Relaxed surfaces of La6BiO12 (R-3)

Miller indices refer to the conventional cell with roughly a = 10.5 Å, c = 10.0 Å. A slab's termination, or an adsorbate's site, needn't be the most stable one. Unless it was free, the lattice is the bulk crystal's, which may come from another functional.

A (21-31) slab (3 Bi, 18 La and 36 O atoms, net moment 2.9 μB), relaxed in RPBE:
57
Lattice="6.9869 0 0 -3.1845 14.2926 0 0 0 24.4971" pbc="T T F"
O 3.641 2.061 8.023
O 0.161 0.183 8.1
O 0.317 12.19 8.166
O 0.114 3.994 8.386
O 4.204 10.183 8.497
O -0.056 8.581 8.597
La 1.518 14.278 8.651
La 1.65 10.356 8.882
La 1.432 2.096 9.013
La -1.927 12.552 9.021
La 4.867 3.812 9.079
La 1.035 6.07 9.067
O 5.465 6.256 9.228
Bi 4.914 8.309 9.17
O 2.792 7.878 9.391
O 2.652 4.291 9.7
O 2.651 12.451 9.778
O 2.566 0.116 9.965
O 5.593 1.647 10.199
O 5.055 8.531 11.242
O 1.345 10.222 11.163
O 1.072 6.151 11.348
O -1.886 12.174 11.424
O 1.026 2.42 11.625
O 5.182 4.128 11.633
La 2.414 8.175 11.992
La 2.758 12.145 12.113
Bi 5.925 2.141 12.249
La 2.64 4.234 12.172
La 2.224 0.048 12.325
La -1.079 6.43 12.384
La -0.735 10.4 12.505
O 6.669 0.154 12.864
O 3.837 1.863 12.872
O 3.565 6.401 13.073
O 0.607 12.424 13.15
O 0.334 8.353 13.334
O 3.611 10.044 13.255
O 6.258 2.635 14.298
O 2.298 4.167 14.532
O -0.972 6.124 14.719
O -0.973 14.284 14.797
O -1.113 10.697 15.106
Bi 3.752 10.266 15.327
O 3.202 12.319 15.269
La -0.003 0.471 15.419
La 0.644 12.505 15.43
La 3.432 2.187 15.485
La 3.607 6.023 15.476
La 0.03 8.219 15.615
La 0.161 4.297 15.846
O 1.735 9.994 15.9
O 4.463 8.392 16
O 4.75 0.289 16.111
O 1.362 6.385 16.331
O 4.703 4.099 16.397
O 1.223 2.222 16.474

A (21-31) slab with N added as an adsorbate (3 Bi, 18 La, 1 N and 36 O atoms, net moment 0.6 μB), relaxed in RPBE with the first 37 atoms held:
58
Lattice="6.9869 0 0 -3.1845 14.2926 0 0 0 24.4971" pbc="T T F"
O 0.161 0.183 6.85
O 3.641 2.061 6.773
O 0.317 12.19 6.916
O 0.114 3.994 7.136
O 4.204 10.183 7.247
O -0.056 8.581 7.347
La 1.518 14.278 7.401
La 1.65 10.356 7.632
La 1.432 2.096 7.763
La 4.867 3.812 7.829
La 1.035 6.07 7.817
La -1.927 12.552 7.771
Bi 4.914 8.309 7.92
O 5.465 6.256 7.978
O 2.792 7.878 8.141
O 2.652 4.291 8.45
O 2.651 12.451 8.528
O 2.566 0.116 8.715
O 5.593 1.647 8.949
O 1.345 10.222 9.913
O 5.055 8.531 9.992
O 1.072 6.151 10.098
O -1.886 12.174 10.174
O 1.026 2.42 10.375
O 5.182 4.128 10.383
La 2.414 8.175 10.742
La 2.64 4.234 10.922
La 2.758 12.145 10.863
Bi 5.925 2.141 10.999
La 2.224 0.048 11.075
La -1.079 6.43 11.134
La -0.735 10.4 11.255
O 6.669 0.154 11.614
O 3.837 1.863 11.622
O 3.565 6.401 11.823
O 0.607 12.424 11.9
O 0.334 8.353 12.084
O 3.624 9.959 12.06
O 6.171 2.536 13.241
O 2.341 4.061 13.449
O -0.992 5.913 13.479
O 2.265 0.23 13.664
O 3.109 12.374 13.673
O -1.018 10.702 13.876
La -0.049 0.237 14.012
La 3.741 2.031 14.037
Bi 3.765 10.263 14.128
La 3.618 6.174 14.168
La 0.698 12.446 14.181
La 0.032 8.337 14.365
La 0.336 4.501 14.527
O 4.563 8.251 14.705
O 1.641 10.096 14.705
O 4.858 0.267 14.975
O 1.43 6.457 14.99
O 4.792 4.135 15.802
O 3.056 3.165 16.622
N 4.089 3.818 16.876

A (21-31) slab with C added as an adsorbate (3 Bi, 1 C, 18 La and 36 O atoms, net moment 0.8 μB), relaxed in RPBE with the first 37 atoms held:
58
Lattice="6.9869 0 0 -3.1845 14.2926 0 0 0 24.4971" pbc="T T F"
O 0.161 0.183 6.85
O 3.641 2.061 6.773
O 0.317 12.19 6.916
O 0.114 3.994 7.136
O 4.204 10.183 7.247
O -0.056 8.581 7.347
La 1.518 14.278 7.401
La 1.65 10.356 7.632
La 1.432 2.096 7.763
La 4.867 3.812 7.829
La 1.035 6.07 7.817
La -1.927 12.552 7.771
Bi 4.914 8.309 7.92
O 5.465 6.256 7.978
O 2.792 7.878 8.141
O 2.652 4.291 8.45
O 2.651 12.451 8.528
O 2.566 0.116 8.715
O 5.593 1.647 8.949
O 1.345 10.222 9.913
O 5.055 8.531 9.992
O 1.072 6.151 10.098
O -1.886 12.174 10.174
O 1.026 2.42 10.375
O 5.182 4.128 10.383
La 2.414 8.175 10.742
La 2.64 4.234 10.922
La 2.758 12.145 10.863
Bi 5.925 2.141 10.999
La 2.224 0.048 11.075
La -1.079 6.43 11.134
La -0.735 10.4 11.255
O 6.669 0.154 11.614
O 3.837 1.863 11.622
O 3.565 6.401 11.823
O 0.607 12.424 11.9
O 0.334 8.353 12.084
O 3.473 10.085 12.199
O 6.149 2.527 13.158
O 2.447 4.007 13.514
O -1.044 5.894 13.488
O -0.945 10.648 13.674
O 2.378 0.251 13.816
La 3.726 2.17 13.96
La 0.076 0.372 14.097
O 2.897 12.715 14.08
La 3.643 6.29 14.184
La 0.599 12.229 14.189
Bi 3.735 10.331 14.312
La 0.02 8.379 14.365
La 0.355 4.527 14.576
O 4.581 8.263 14.765
O 1.546 10.1 14.821
O 1.45 6.46 15.012
O 5.228 1.223 15.816
O 5.191 3.484 15.887
C 5.859 2.366 15.983
O 0.17 2.366 16.071

A (21-31) slab (4 Bi, 24 La and 48 O atoms, net moment 4 μB), relaxed in r2SCAN:
76
Lattice="6.8917 0 0 -3.1359 14.1005 0 0 0 27.6463" pbc="T T F"
O 3.626 2.056 8.005
O 0.168 0.172 8.136
O 0.439 12 8.127
O 0.122 3.97 8.329
O 4.228 10.049 8.547
O -0.032 8.421 8.562
La 4.742 0.111 8.656
La 1.724 10.079 8.891
La 1.087 5.96 9.036
La -1.929 12.422 9.013
La 1.314 2.058 9.083
La 4.883 3.84 9.164
Bi 4.905 8.2 9.201
O 2.843 7.746 9.289
O 5.471 6.205 9.497
O 2.622 4.191 9.644
O 2.461 12.293 9.684
O 2.563 0.102 9.888
O 5.642 1.723 10.154
O 1.369 10.055 11.106
O 4.959 8.482 11.217
O 1.157 6.042 11.311
O -1.968 12.007 11.33
O 1.028 2.398 11.649
O 5.191 4.06 11.652
La 2.429 8.079 12.009
La 2.651 4.195 12.108
La 2.176 0.01 12.24
Bi 5.886 2.093 12.227
La 2.667 11.956 12.21
La -1 6.369 12.282
La -0.77 10.265 12.467
O 3.823 1.816 12.708
O 6.541 0.146 12.755
O 3.596 6.31 13.006
O 0.489 12.262 12.979
O 0.362 8.247 13.212
O 3.502 9.845 13.351
O 6.1 2.49 14.295
O 2.348 4.089 14.434
O -0.886 6.026 14.641
O 2.221 0.073 14.667
O -1.112 10.519 14.938
O 3.061 12.189 14.891
La 3.481 2.07 15.179
La 0.044 0.38 15.437
La 3.71 5.966 15.364
Bi 3.716 10.243 15.419
La 0.535 12.325 15.406
La 0.06 8.14 15.538
La 0.282 4.256 15.638
O 4.411 8.275 15.994
O 1.683 9.937 15.997
O 4.678 0.328 16.316
O 1.553 6.294 16.335
O 4.644 3.854 16.429
O 1.341 2.281 16.541
O 3.96 10.612 17.493
O 0.147 12.234 17.758
O 0.249 0.042 17.963
O 0.088 8.144 18.003
O 4.131 6.13 18.15
Bi 4.697 4.135 18.446
O -0.132 4.59 18.357
La 4.719 8.496 18.482
La 1.623 6.376 18.61
La 1.396 10.277 18.563
La 1.503 14.014 18.633
La 0.987 2.257 18.755
La -2.031 12.224 18.99
O 5.374 2.286 19.1
O 2.742 3.914 19.084
O 2.589 8.366 19.317
O 2.271 0.335 19.52
O 2.543 12.163 19.51
O -0.916 10.28 19.641

A (10-11) slab (2 Bi, 12 La and 24 O atoms, net moment 1.8 μB), relaxed in r2SCAN with the first 13 atoms held:
38
Lattice="6.8917 0 0 -1.0453 6.8119 0 0 0 28.7608" pbc="T T F"
La 4.783 1.833 12.522
O 4.617 6.25 12.499
O 2.573 1.779 13.338
La 1.086 3.731 13.585
O 5.477 3.619 14.079
O -0.036 6.095 14.239
Bi 4.801 5.594 14.522
O 2.746 5.092 14.806
O 5.17 0.757 14.965
La 2.67 0.645 15.459
O 1.183 2.597 15.707
La 5.865 2.544 16.523
O 4.985 4.938 16.545
Bi 6.578 0.092 7.848
O 3.553 6.522 8.221
O 6.215 2.063 8.349
La 3.796 1.977 8.897
O 2.267 3.636 9.058
O -0.825 6.095 9.694
La 0.126 3.728 9.926
La 3.446 5.376 10.431
O 4.704 3.353 10.531
O 3.423 0.743 10.734
O 1.382 4.958 11.576
O 0.148 2.277 11.793
La 1.299 0.242 11.898
La 2.492 4.161 17.186
O 3.615 2.075 17.297
O 1.253 6.233 17.448
O 0.33 3.68 18.508
La 5.996 5.782 18.53
O 5.966 1.108 18.577
O 3.648 5.3 19.033
La 3.618 0.478 19.084
O 1.437 0.488 20.088
La 0.142 2.222 20.177
O 4.65 1.855 21.31
O 5.156 2.803 22.013

A (0001) slab (4 Bi, 24 La and 48 O atoms, net moment 3.8 μB), relaxed in r2SCAN:
76
Lattice="10.4593 0 0 5.2297 9.0581 0 0 0 27.7654" pbc="T T F"
O 8.584 0.423 8
O 1.304 1.412 8
O 5.801 7.223 8
O 9.139 4.38 8.342
O 12.556 5.725 8.342
O 9.683 8.011 8.342
La 11.287 3.694 8.793
La 8.015 6.494 8.793
La 12.076 7.928 8.793
Bi 0 0 8.889
La 3.561 1.056 9.134
La 7.765 2.556 9.134
La 4.364 5.447 9.134
O 6.005 1.007 9.464
O 3.099 3.354 9.464
O 6.585 4.697 9.464
O 9.923 1.768 10.034
O 14.426 7.709 10.034
O 7.029 8.639 10.034
O 11.068 4.284 11.129
O 8.635 6.389 11.129
O 11.674 7.443 11.129
O 3.851 1.301 11.458
O 7.407 2.685 11.458
O 4.431 5.072 11.458
La 6.069 0.709 12.072
La 2.809 3.448 12.072
La 6.811 4.901 12.072
Bi 10.459 6.039 12.21
La 9.631 2.315 12.41
La 14.098 7.183 12.41
La 7.649 8.618 12.41
O 8.27 0.341 12.912
O 1.39 1.726 12.912
O 6.029 6.991 12.912
O 9.228 4.686 13.309
O 12.247 5.649 13.309
O 9.903 7.781 13.309
O 5.786 1.277 14.457
O 3.442 3.409 14.457
O 6.461 4.373 14.457
O 9.66 2.067 14.853
O 14.299 7.332 14.853
O 7.419 8.717 14.853
La 8.04 0.44 15.356
La 1.591 1.875 15.356
La 6.058 6.743 15.356
Bi 5.23 3.019 15.556
La 8.878 4.157 15.694
La 12.88 5.61 15.694
La 9.62 8.349 15.694
O 11.258 3.986 16.308
O 8.282 6.373 16.308
O 11.838 7.757 16.308
O 4.015 1.615 16.636
O 7.054 2.669 16.636
O 4.621 4.774 16.636
O 8.66 0.419 17.731
O 1.263 1.349 17.731
O 5.766 7.29 17.731
O 9.104 4.361 18.301
O 12.59 5.704 18.301
O 9.684 8.051 18.301
La 11.325 3.612 18.631
La 7.924 6.502 18.631
La 12.128 8.002 18.631
Bi 0 0 18.876
La 3.613 1.13 18.973
La 7.674 2.564 18.973
La 4.402 5.364 18.973
O 6.006 1.047 19.423
O 3.133 3.333 19.423
O 6.55 4.678 19.423
O 9.888 1.835 19.765
O 14.385 7.646 19.765
O 7.105 8.635 19.765
